Relaxed crystal structures

Zn2SnO4 (P4122), relaxed in HSEsol:
{"group": "P4_122", "cell": {"a": 6.084, "c": 8.545}, "sites": [["Zn", "4a", 0, 0.2255, 0], ["Sn", "4b", 0.5, 0.2343, 0], ["Zn", "4c", 0.2537, 0.2537, 0.375], ["O", "8d", 0.2558, 0.0109, -0.0062], ["O", "8d", 0.2578, 0.4775, -0.0102]]}
